Relaxed structures from a DFT study of these cases:
- interstitial C in Ti2N (P42/mnm)
- a neutral N vacancy in Ti2N (P42/mnm)
- C trapped at a vacancy of N in Ti2N (P42/mnm)
- a neutral Ti vacancy in Ti2N (P42/mnm)
- C trapped at a vacancy of Ti in Ti2N (P42/mnm)
- C migration by the interstitial mechanism in Ti2N (P42/mnm); at rest C takes a site of N and pushes that atom out

They can include metastable forms, forms that only their symmetry keeps from distorting, and reference structures, such as a clean host or a free molecule. Many lattices were held, and may come from another functional. Learned potentials proposed many of the starting structures, and made any amorphous part.

A perfect crystal (Ti2N), loosely relaxed in PBEsol with the lattice free:
{"group": "P4_2/mnm", "cell": {"a": 4.904, "c": 3.004}, "sites": [["N", "2a", 0, 0, 0], ["Ti", "4f", 0.203, 0.797, 0.5]]}

A perfect crystal (Ti2N), loosely relaxed in RPBE with the lattice free:
{"group": "P4_2/mnm", "cell": {"a": 4.987, "c": 3.056}, "sites": [["N", "2b", 0, 0, 0.5], ["Ti", "4f", 0.2031, 0.2031, 0]]}

A perfect crystal (Ti2N), loosely relaxed in r2SCAN+rVV10 with the lattice free:
{"group": "P4_2/mnm", "cell": {"a": 4.934, "c": 3.022}, "sites": [["N", "2b", 0, 0, 0.5], ["Ti", "4f", 0.2032, 0.2032, 0]]}

A perfect crystal (Ti2N), loosely relaxed in r2SCAN with the lattice free:
{"group": "P4_2/mnm", "cell": {"a": 4.943, "c": 3.028}, "sites": [["N", "2b", 0, 0, 0.5], ["Ti", "4f", 0.2031, 0.2031, 0]]}

A supercell (1 C, 32 N and 64 Ti atoms), relaxed in r2SCAN:
97
Lattice="0 9.8862 6.0565 9.8862 0 -6.0565 0 9.8862 -6.0565" pbc="T T T"
N 9.883 9.89 -12.106
Ti 8.846 10.856 -10.598
Ti 8.436 8.396 -9.085
N 9.878 9.882 -9.079
Ti 8.448 13.334 -9.084
Ti 8.847 5.923 -7.576
N 7.405 7.416 -7.573
Ti 5.978 8.915 -7.571
Ti 3.913 10.867 -7.571
Ti 8.844 10.856 -7.571
N 7.419 12.358 -7.573
Ti 8.832 15.816 -7.552
Ti 8.466 3.446 -6.052
Ti 6.362 6.44 -6.064
Ti 3.502 8.384 -6.066
Ti 8.432 8.399 -6.059
N 4.943 9.881 -6.064
N 9.88 9.888 -6.07
Ti 6.392 11.374 -6.059
Ti 3.532 13.312 -6.082
Ti 8.46 13.336 -6.065
Ti 8.435 18.286 -6.055
N 4.932 14.833 -6.045
Ti 8.828 5.93 -4.567
Ti 5.966 8.897 -4.55
Ti 3.917 10.835 -4.556
N 2.487 12.345 -4.555
Ti 5.996 13.844 -4.562
N 7.422 2.47 -4.541
Ti 5.98 3.963 -4.539
Ti 3.908 5.916 -4.543
N 2.474 7.416 -4.543
N 7.399 7.418 -4.545
Ti 1.028 8.906 -4.54
Ti 8.86 10.873 -4.547
N 7.428 12.355 -4.545
Ti 3.813 15.732 -4.485
Ti 8.846 15.81 -4.537
N 7.406 17.3 -4.542
Ti 1.437 11.366 -3.061
Ti 3.592 13.233 -3.051
N 4.945 0.002 -3.027
Ti 6.389 1.489 -3.027
Ti 3.498 3.465 -3.023
N 4.944 4.945 -3.028
N 9.782 4.982 -3.037
Ti 1.445 6.422 -3.029
Ti 6.375 6.432 -3.029
Ti 3.499 8.39 -3.028
Ti 8.427 8.41 -3.029
N 4.949 9.879 -3.036
N 9.876 9.894 -3.029
Ti 6.405 11.359 -3.027
Ti 8.451 13.339 -3.027
N 2.471 14.839 -3.04
N 5.042 14.794 -3.024
N 9.884 14.827 -3.028
Ti 6.376 16.326 -3.028
Ti 3.493 18.295 -3.027
Ti 1.127 13.944 -1.58
Ti 3.806 15.727 -1.575
N 2.467 2.47 -1.514
Ti 1.033 3.97 -1.514
Ti 5.979 3.964 -1.518
Ti 3.908 5.916 -1.514
N 2.474 7.415 -1.515
N 7.4 7.417 -1.512
Ti 1.026 8.899 -1.517
Ti 5.967 8.897 -1.51
Ti 3.928 10.826 -1.505
Ti 8.861 10.872 -1.51
C 2.485 12.336 -1.507
N 7.428 12.354 -1.512
Ti 5.998 13.844 -1.495
N 2.453 17.314 -1.513
Ti 1.435 1.5 0.003
N 0.008 4.94 0.009
Ti 6.363 6.438 0.006
Ti 1.41 6.463 -0.023
Ti 3.505 8.383 0.006
N 4.946 9.88 0.015
Ti 1.434 11.382 0.025
Ti 6.399 11.368 0.001
N 0.009 14.823 -0.007
N 4.935 14.836 -0.017
Ti 1.409 16.35 0.022
Ti 3.532 13.316 0.051
N 2.455 7.431 1.511
Ti 1.022 8.935 1.506
Ti 5.98 8.912 1.517
Ti 3.916 10.864 1.523
N 2.467 12.357 1.527
Ti 1.033 13.86 1.518
Ti 1.13 4.053 1.57
Ti 1.338 6.551 3.024
Ti 1.443 11.375 3.033
Ti 1.022 8.933 4.549

A supercell (1 C, 32 N and 64 Ti atoms), relaxed in r2SCAN:
97
Lattice="0 9.8862 6.0565 9.8862 0 -6.0565 0 9.8862 -6.0565" pbc="T T T"
N 9.883 9.891 -12.106
Ti 8.845 10.852 -10.598
Ti 8.435 8.398 -9.085
N 9.881 9.882 -9.085
Ti 8.441 13.322 -9.085
Ti 8.845 5.925 -7.582
N 7.404 7.415 -7.572
Ti 5.978 8.914 -7.571
Ti 3.913 10.867 -7.572
Ti 8.846 10.853 -7.571
N 7.419 12.356 -7.565
Ti 8.833 15.819 -7.512
Ti 8.466 3.443 -6.054
Ti 6.361 6.44 -6.062
Ti 3.506 8.385 -6.062
Ti 8.432 8.401 -6.058
N 4.943 9.88 -6.063
N 9.883 9.891 -6.063
Ti 6.392 11.37 -6.055
Ti 3.531 13.309 -6.077
Ti 8.466 13.329 -6.059
Ti 8.432 18.287 -6.055
N 4.933 14.832 -6.045
Ti 8.834 5.932 -4.601
Ti 3.917 10.836 -4.55
Ti 5.995 13.844 -4.562
N 7.42 2.47 -4.547
Ti 5.973 3.958 -4.537
Ti 3.906 5.913 -4.542
N 2.474 7.416 -4.541
N 7.398 7.419 -4.537
Ti 1.027 8.905 -4.539
Ti 5.965 8.9 -4.546
Ti 8.862 10.874 -4.546
N 2.489 12.339 -4.54
N 7.428 12.355 -4.544
Ti 3.81 15.726 -4.482
Ti 8.845 15.811 -4.531
N 7.404 17.301 -4.541
N 4.944 0.002 -3.028
Ti 6.389 1.484 -3.028
Ti 3.496 3.462 -3.028
N 4.941 4.943 -3.028
C 9.766 4.998 -3.028
Ti 1.445 6.423 -3.028
Ti 6.371 6.433 -3.028
Ti 3.497 8.393 -3.028
Ti 8.427 8.415 -3.028
N 4.949 9.878 -3.028
N 9.879 9.896 -3.028
Ti 1.442 11.364 -3.028
Ti 6.402 11.361 -3.028
Ti 3.596 13.227 -3.028
Ti 8.451 13.339 -3.028
N 2.472 14.833 -3.028
N 5.043 14.791 -3.028
N 9.884 14.826 -3.028
Ti 6.373 16.329 -3.028
Ti 3.498 18.291 -3.028
Ti 1.138 13.936 -1.561
Ti 3.81 15.726 -1.574
N 2.467 2.469 -1.513
Ti 1.036 3.97 -1.518
Ti 5.973 3.957 -1.519
Ti 3.906 5.913 -1.514
N 2.475 7.416 -1.516
N 7.398 7.419 -1.519
Ti 1.027 8.905 -1.517
Ti 5.965 8.9 -1.51
Ti 3.917 10.836 -1.506
Ti 8.863 10.874 -1.51
N 2.489 12.339 -1.517
N 7.428 12.355 -1.512
Ti 5.996 13.845 -1.495
N 2.455 17.317 -1.505
Ti 1.436 1.502 0.009
N 0.011 4.94 -0.002
Ti 6.361 6.44 0.005
Ti 1.415 6.464 -0.027
Ti 3.506 8.385 0.005
N 4.943 9.88 0.007
Ti 1.436 11.388 -0.009
Ti 6.392 11.37 -0.001
Ti 3.53 13.309 0.021
N 0.011 14.827 0.003
N 4.933 14.832 -0.011
Ti 1.415 16.35 0.027
N 2.456 7.431 1.505
Ti 1.026 8.938 1.507
Ti 5.979 8.914 1.515
Ti 3.913 10.867 1.516
N 2.467 12.355 1.513
Ti 1.036 13.856 1.519
Ti 1.138 4.05 1.561
Ti 1.353 6.558 3.028
Ti 1.446 11.378 3.028
Ti 1.026 8.938 4.55

A supercell (1 C, 32 N and 64 Ti atoms), relaxed in r2SCAN:
97
Lattice="0 9.8862 6.0565 9.8862 0 -6.0565 0 9.8862 -6.0565" pbc="T T T"
N 9.881 9.892 -12.105
Ti 8.85 10.86 -10.599
Ti 8.436 8.401 -9.085
N 9.881 9.884 -9.085
Ti 8.445 13.334 -9.085
Ti 8.85 5.925 -7.576
N 7.407 7.416 -7.572
Ti 5.977 8.913 -7.571
Ti 3.916 10.871 -7.573
Ti 8.851 10.86 -7.571
N 7.42 12.357 -7.572
Ti 8.827 15.812 -7.55
Ti 8.464 3.45 -6.051
Ti 6.363 6.436 -6.063
Ti 3.5 8.393 -6.063
Ti 8.432 8.401 -6.058
N 4.946 9.881 -6.065
N 9.881 9.892 -6.065
Ti 6.396 11.372 -6.057
Ti 3.528 13.31 -6.072
Ti 8.464 13.336 -6.063
Ti 8.432 18.287 -6.056
N 4.934 14.828 -6.044
Ti 8.827 5.926 -4.563
Ti 3.919 10.83 -4.553
Ti 6 13.847 -4.563
N 7.42 2.47 -4.542
Ti 5.978 3.962 -4.538
Ti 3.907 5.916 -4.548
N 2.473 7.414 -4.544
N 7.399 7.418 -4.544
Ti 1.025 8.902 -4.54
Ti 5.964 8.896 -4.547
Ti 8.864 10.877 -4.547
N 2.491 12.33 -4.546
N 7.429 12.355 -4.544
Ti 3.82 15.745 -4.475
Ti 8.85 15.811 -4.538
N 7.407 17.302 -4.542
N 4.947 0.003 -3.029
Ti 6.392 1.486 -3.029
Ti 3.494 3.467 -3.029
N 0.001 4.941 -3.029
N 4.94 4.946 -3.029
N 9.772 4.985 -3.029
Ti 1.448 6.42 -3.029
Ti 6.373 6.433 -3.029
Ti 3.494 8.394 -3.029
Ti 8.422 8.414 -3.029
N 4.951 9.878 -3.029
N 9.877 9.895 -3.029
Ti 1.448 11.358 -3.029
Ti 6.405 11.359 -3.029
Ti 3.607 13.205 -3.029
Ti 8.454 13.341 -3.029
C 2.471 14.829 -3.028
N 5.055 14.789 -3.028
Ti 6.382 16.324 -3.028
Ti 3.494 18.301 -3.029
Ti 1.12 13.915 -1.582
Ti 3.821 15.744 -1.583
N 2.469 2.473 -1.513
Ti 1.035 3.971 -1.509
Ti 5.977 3.962 -1.519
Ti 3.906 5.916 -1.509
N 2.473 7.414 -1.513
N 7.399 7.418 -1.513
Ti 1.025 8.902 -1.517
Ti 5.964 8.896 -1.51
Ti 3.919 10.83 -1.504
Ti 8.864 10.877 -1.51
N 2.49 12.33 -1.512
N 7.429 12.355 -1.513
Ti 6 13.847 -1.494
N 2.45 17.329 -1.513
Ti 1.442 1.494 0.005
N 0.007 4.945 0.012
Ti 6.363 6.437 0.006
Ti 1.414 6.463 -0.016
Ti 3.5 8.393 0.005
N 4.947 9.881 0.008
Ti 1.442 11.38 -0.006
Ti 6.396 11.372 0
Ti 3.527 13.31 0.015
N 0.007 14.831 -0.013
N 4.934 14.828 -0.013
Ti 1.414 16.349 0.015
N 2.451 7.443 1.511
Ti 1.023 8.943 1.503
Ti 5.977 8.914 1.514
Ti 3.916 10.871 1.516
N 2.469 12.359 1.513
Ti 1.035 13.857 1.508
Ti 1.12 4.028 1.582
Ti 1.335 6.567 3.027
Ti 1.447 11.379 3.028
Ti 1.023 8.943 4.553

A supercell (31 N and 64 Ti atoms), relaxed in r2SCAN:
95
Lattice="0 9.8862 6.0565 9.8862 0 -6.0565 0 9.8862 -6.0565" pbc="T T T"
Ti 8.868 10.904 -10.541
Ti 8.427 8.428 -9.103
Ti 6.414 11.35 -9.082
Ti 8.422 13.358 -9.082
Ti 8.878 5.948 -7.568
N 7.413 7.415 -7.573
Ti 5.947 8.879 -7.568
Ti 3.945 10.9 -7.571
Ti 8.88 10.893 -7.571
N 7.411 12.361 -7.564
Ti 8.872 15.827 -7.571
Ti 8.426 3.458 -6.056
N 4.942 4.943 -6.056
N 9.884 4.939 -6.056
Ti 6.408 6.408 -6.056
Ti 3.457 8.427 -6.056
Ti 8.415 8.416 -6.056
N 4.938 9.885 -6.056
Ti 6.406 11.355 -6.056
Ti 8.417 13.366 -6.056
N 7.409 2.477 -4.541
Ti 5.948 3.938 -4.542
Ti 3.937 5.949 -4.542
Ti 8.878 5.948 -4.544
N 2.476 7.41 -4.541
N 7.414 7.414 -4.539
Ti 1.016 8.869 -4.485
Ti 5.947 8.879 -4.545
Ti 3.945 10.9 -4.542
Ti 8.88 10.892 -4.541
N 2.462 12.35 -4.55
N 7.411 12.361 -4.548
Ti 5.947 13.824 -4.543
Ti 3.937 15.835 -4.543
Ti 8.872 15.827 -4.542
N 7.422 17.309 -4.55
N 9.885 9.886 -3.064
N 4.942 0 -3.028
Ti 3.475 3.477 -3.028
N -0.001 4.943 -3.028
N 4.942 4.943 -3.028
Ti 1.463 6.415 -3.026
Ti 6.409 6.41 -3.028
Ti 3.471 8.423 -3.026
Ti 8.427 8.428 -3.01
N 0 9.886 -2.991
N 4.942 9.886 -3.028
Ti 1.458 11.345 -3.046
Ti 6.414 11.35 -3.03
Ti 3.476 13.363 -3.028
Ti 8.422 13.358 -3.03
N 4.942 14.83 -3.028
Ti 6.409 16.296 -3.028
Ti 8.868 10.904 -1.571
N 2.462 2.463 -1.506
Ti 1.012 3.946 -1.514
Ti 5.947 3.938 -1.513
Ti 3.937 5.949 -1.513
N 2.474 7.412 -1.507
N 7.422 7.423 -1.506
Ti 1.005 8.88 -1.514
Ti 5.94 8.873 -1.514
Ti 3.938 10.894 -1.511
N 2.471 12.358 -1.516
N 7.409 12.363 -1.515
Ti 1.006 13.825 -1.511
Ti 5.948 13.824 -1.513
Ti 3.937 15.836 -1.513
N 2.476 17.296 -1.515
Ti 1.435 1.436 0
Ti 3.474 3.475 0
N 4.942 4.943 0
Ti 1.468 6.407 0
Ti 6.411 6.412 0
Ti 3.479 8.418 0
Ti 8.45 8.45 0
N -0.001 9.886 0
N 4.947 9.888 0
Ti 6.428 11.346 0
Ti 1.47 11.357 0.001
Ti 3.477 13.364 0
N 0.001 14.834 0
Ti 1.459 16.315 0
Ti 1.012 3.946 1.515
N 2.474 7.412 1.508
Ti 1.005 8.881 1.515
Ti 5.94 8.873 1.515
Ti 3.938 10.894 1.512
N 2.471 12.358 1.517
Ti 1.006 13.825 1.512
N -0.001 4.943 3.029
Ti 1.463 6.415 3.026
Ti 3.471 8.423 3.026
Ti 1.458 11.345 3.047
Ti 1.016 8.869 4.486

A supercell (1 C, 31 N and 64 Ti atoms), relaxed in r2SCAN:
96
Lattice="0 9.8862 6.0565 9.8862 0 -6.0565 0 9.8862 -6.0565" pbc="T T T"
Ti 8.878 10.895 -10.566
Ti 8.418 8.418 -9.078
Ti 8.882 5.949 -7.569
N 7.415 7.415 -7.57
Ti 5.949 8.881 -7.569
Ti 3.942 10.895 -7.569
Ti 8.879 10.894 -7.567
N 7.414 12.358 -7.57
Ti 8.877 15.83 -7.569
Ti 8.42 3.482 -6.056
N 4.944 4.943 -6.056
Ti 6.409 6.409 -6.056
Ti 3.482 8.42 -6.056
Ti 8.421 8.42 -6.056
N 4.945 9.887 -6.056
Ti 6.409 11.354 -6.056
Ti 8.419 13.364 -6.056
N 9.885 14.828 -6.056
N 7.412 2.474 -4.548
Ti 5.949 3.938 -4.542
Ti 3.938 5.948 -4.542
Ti 8.882 5.949 -4.544
N 2.474 7.412 -4.548
N 7.415 7.415 -4.543
Ti 1.009 8.877 -4.51
Ti 5.95 8.882 -4.544
Ti 3.942 10.895 -4.543
Ti 8.879 10.894 -4.545
N 2.473 12.359 -4.535
N 7.414 12.358 -4.542
Ti 5.95 13.823 -4.542
Ti 3.937 15.836 -4.542
Ti 8.877 15.83 -4.543
N 7.414 17.3 -4.535
N 4.944 0 -3.028
Ti 6.409 1.466 -3.028
Ti 3.479 3.479 -3.031
Ti 8.421 3.478 -3.028
N 0 4.943 -3.028
N 4.943 4.943 -3.027
Ti 1.466 6.408 -3.028
Ti 6.407 6.407 -3.031
Ti 3.478 8.42 -3.028
Ti 8.418 8.417 -3.034
N 0.001 9.886 -3.015
N 4.944 9.886 -3.028
Ti 1.469 11.355 -3.022
Ti 6.408 11.352 -3.028
Ti 3.48 13.365 -3.025
Ti 8.421 13.364 -3.028
N 4.944 14.829 -3.028
Ti 1.466 16.294 -3.028
Ti 6.407 16.293 -3.025
Ti 3.478 18.306 -3.028
N 2.473 2.472 -1.521
Ti 1.009 3.942 -1.513
Ti 5.95 3.937 -1.514
Ti 3.937 5.949 -1.514
N 2.473 7.414 -1.514
N 7.414 7.413 -1.521
Ti 1.008 8.878 -1.51
Ti 5.945 8.877 -1.513
Ti 3.938 10.891 -1.512
Ti 8.877 10.895 -1.546
N 2.472 12.358 -1.513
N 7.412 12.36 -1.508
Ti 1.005 13.823 -1.512
Ti 5.949 13.824 -1.514
Ti 3.939 15.835 -1.514
N 2.475 17.298 -1.508
C 0 0 0
Ti 1.478 1.477 0
Ti 3.479 3.479 0
N 0.002 4.944 0
N 4.943 4.943 0
Ti 1.468 6.408 0
Ti 6.407 6.407 0
Ti 3.478 8.419 0
Ti 8.41 8.409 0
N 0 9.886 0
N 4.942 9.885 0
Ti 1.466 11.352 0
Ti 6.405 11.353 0
Ti 3.478 13.363 0
Ti 1.466 16.291 0
Ti 1.009 3.942 1.514
N 2.473 7.414 1.514
Ti 1.008 8.878 1.511
Ti 5.945 8.877 1.514
Ti 3.937 10.891 1.513
N 2.472 12.358 1.514
Ti 1.005 13.823 1.513
N 0 4.943 3.029
N 0 9.886 3.017
Ti 1.469 11.355 3.022
Ti 1.01 8.877 4.51

A supercell (32 N and 63 Ti atoms), relaxed in r2SCAN:
95
Lattice="0 9.8862 6.0565 9.8862 0 -6.0565 0 9.8862 -6.0565" pbc="T T T"
Ti 8.903 10.905 -10.652
Ti 8.434 8.436 -9.089
Ti 8.888 5.952 -7.576
N 7.42 7.422 -7.572
Ti 5.95 8.888 -7.576
Ti 3.901 10.896 -7.579
Ti 8.883 10.889 -7.578
N 7.412 12.351 -7.572
Ti 8.877 15.833 -7.579
Ti 8.345 3.525 -6.057
N 4.943 4.944 -6.057
N 9.884 4.899 -6.057
Ti 6.412 6.413 -6.057
Ti 3.523 8.347 -6.057
Ti 8.427 8.428 -6.057
N 4.897 9.885 -6.057
Ti 6.393 11.346 -6.057
Ti 8.414 13.361 -6.057
N 9.876 14.831 -6.057
Ti 1.017 8.904 -4.595
Ti 5.943 13.819 -4.551
Ti 3.932 15.831 -4.55
N 7.401 2.471 -4.539
Ti 5.935 3.937 -4.541
Ti 3.937 5.936 -4.541
Ti 8.888 5.952 -4.538
N 2.47 7.402 -4.539
N 7.42 7.422 -4.542
Ti 5.951 8.889 -4.538
Ti 3.901 10.896 -4.535
Ti 8.883 10.889 -4.536
N 2.468 12.356 -4.515
N 7.412 12.351 -4.542
Ti 8.877 15.833 -4.535
N 7.416 17.303 -4.547
Ti 3.491 3.493 -3.072
N 0.033 9.921 -3.069
N 4.929 0.011 -3.023
Ti 6.407 1.467 -3.032
Ti 8.418 3.473 -3.04
N 0.009 4.931 -3.023
N 4.95 4.951 -3.019
Ti 1.466 6.407 -3.032
Ti 6.412 6.412 -3.029
Ti 3.471 8.42 -3.04
Ti 8.434 8.436 -3.025
N 4.929 9.897 -3.034
Ti 1.493 11.38 -2.996
Ti 6.407 11.353 -3.025
Ti 3.491 13.379 -2.986
Ti 8.418 13.36 -3.017
N 0.009 14.817 -3.034
N 4.95 14.837 -3.038
Ti 1.466 16.294 -3.025
Ti 6.412 16.299 -3.029
Ti 3.471 18.306 -3.017
N 2.468 2.47 -1.542
Ti 1.008 3.902 -1.522
Ti 5.943 3.933 -1.507
Ti 3.932 5.945 -1.507
N 2.464 7.413 -1.515
N 7.416 7.417 -1.51
Ti 1.001 8.884 -1.521
Ti 5.945 8.878 -1.522
Ti 3.942 10.891 -1.511
Ti 8.903 10.904 -1.462
N 2.475 12.363 -1.501
N 7.401 12.357 -1.518
Ti 1.003 13.828 -1.511
Ti 5.935 13.824 -1.516
Ti 3.937 15.823 -1.516
N 2.47 17.288 -1.518
N 0.026 0.027 -0.001
Ti 3.418 3.419 0
N 4.917 4.918 0
Ti 1.459 6.393 0
Ti 6.4 6.401 0
Ti 3.473 8.415 0
Ti 8.406 8.408 0
N 0.004 9.891 0
N 4.943 9.877 0
Ti 1.463 11.35 0
Ti 6.415 11.345 0
Ti 3.48 13.368 0
Ti 1.458 16.301 0
Ti 1.008 3.902 1.521
N 2.464 7.412 1.515
Ti 1.001 8.884 1.521
Ti 5.945 8.878 1.522
Ti 3.942 10.891 1.51
N 2.475 12.363 1.5
Ti 1.003 13.829 1.51
Ti 1.493 11.38 2.996
N 0.034 9.921 3.068
Ti 1.017 8.903 4.594

A supercell (1 C, 32 N and 63 Ti atoms), relaxed in r2SCAN:
96
Lattice="0 9.8862 6.0565 9.8862 0 -6.0565 0 9.8862 -6.0565" pbc="T T T"
Ti 8.981 10.991 -10.588
Ti 8.404 8.456 -9.088
Ti 6.405 11.34 -9.087
Ti 8.973 11.004 -7.657
Ti 8.908 5.978 -7.577
N 7.417 7.431 -7.572
Ti 5.92 8.867 -7.575
Ti 3.91 10.914 -7.58
N 7.383 12.37 -7.572
Ti 8.901 15.879 -7.56
Ti 8.312 3.561 -6.069
Ti 6.426 6.408 -6.057
Ti 3.508 8.352 -6.056
Ti 8.398 8.475 -6.061
N 4.895 9.883 -6.064
Ti 6.417 11.328 -6.062
N 9.877 14.819 -6.071
Ti 6.417 16.276 -6.055
N 9.881 4.903 -6.041
N 0.031 9.91 -6.044
Ti 8.366 13.407 -6.049
N 4.913 14.812 -6.047
Ti 5.878 3.921 -4.553
Ti 8.909 6.005 -4.559
Ti 0.988 8.845 -4.607
N 7.38 2.487 -4.545
Ti 3.95 5.951 -4.544
N 2.471 7.387 -4.538
N 7.417 7.439 -4.541
Ti 5.938 8.877 -4.542
Ti 3.974 10.917 -4.54
Ti 8.916 10.917 -4.538
N 7.416 12.35 -4.543
N 2.532 12.352 -4.507
Ti 5.931 13.804 -4.547
Ti 3.96 15.857 -4.547
Ti 8.899 15.859 -4.533
N 7.412 17.307 -4.544
Ti 3.465 3.51 -3.071
N 0.08 9.788 -3.062
C 0.009 12.345 -3.088
N 4.923 0.011 -3.021
Ti 8.265 3.597 -3.037
N 0.01 4.928 -3.022
N 4.943 4.959 -3.019
N 9.853 5.044 -3.036
Ti 1.488 6.37 -3.028
Ti 6.42 6.411 -3.027
Ti 3.466 8.424 -3.038
Ti 8.412 8.472 -3.023
N 4.941 9.889 -3.031
Ti 1.645 11.248 -3.022
Ti 6.436 11.337 -3.023
Ti 3.484 13.4 -2.983
Ti 8.407 13.377 -3.017
N 4.957 14.842 -3.037
Ti 1.496 16.269 -3.026
Ti 6.431 16.286 -3.028
Ti 0.904 13.704 -1.582
N 2.456 2.47 -1.539
Ti 0.975 3.873 -1.506
Ti 5.883 3.917 -1.496
Ti 3.948 5.963 -1.503
N 2.468 7.4 -1.514
N 7.415 7.431 -1.51
Ti 0.977 8.833 -1.496
Ti 5.931 8.863 -1.515
Ti 4.002 10.911 -1.499
N 2.491 12.339 -1.507
N 7.41 12.358 -1.513
Ti 5.918 13.807 -1.517
Ti 3.97 15.852 -1.518
N 2.473 17.278 -1.517
Ti 8.947 10.943 -1.44
Ti 3.394 3.444 0.001
Ti 1.486 6.355 0.005
Ti 3.453 8.43 0.002
Ti 8.379 8.444 0.008
N 0.001 9.902 -0.014
N 4.948 9.877 0.009
Ti 1.514 11.3 0.018
Ti 6.443 11.327 0.006
Ti 3.45 13.392 -0.006
N 4.938 14.835 -0.009
Ti 1.484 16.256 -0.007
N 2.465 7.41 1.516
Ti 0.977 8.856 1.526
Ti 5.915 8.855 1.523
Ti 3.963 10.914 1.512
N 2.474 12.367 1.5
Ti 0.97 13.801 1.502
Ti 0.944 3.808 1.577
Ti 3.451 8.438 3.042
Ti 1.505 11.361 2.992
N 0.03 9.925 3.074
Ti 0.995 8.874 4.587
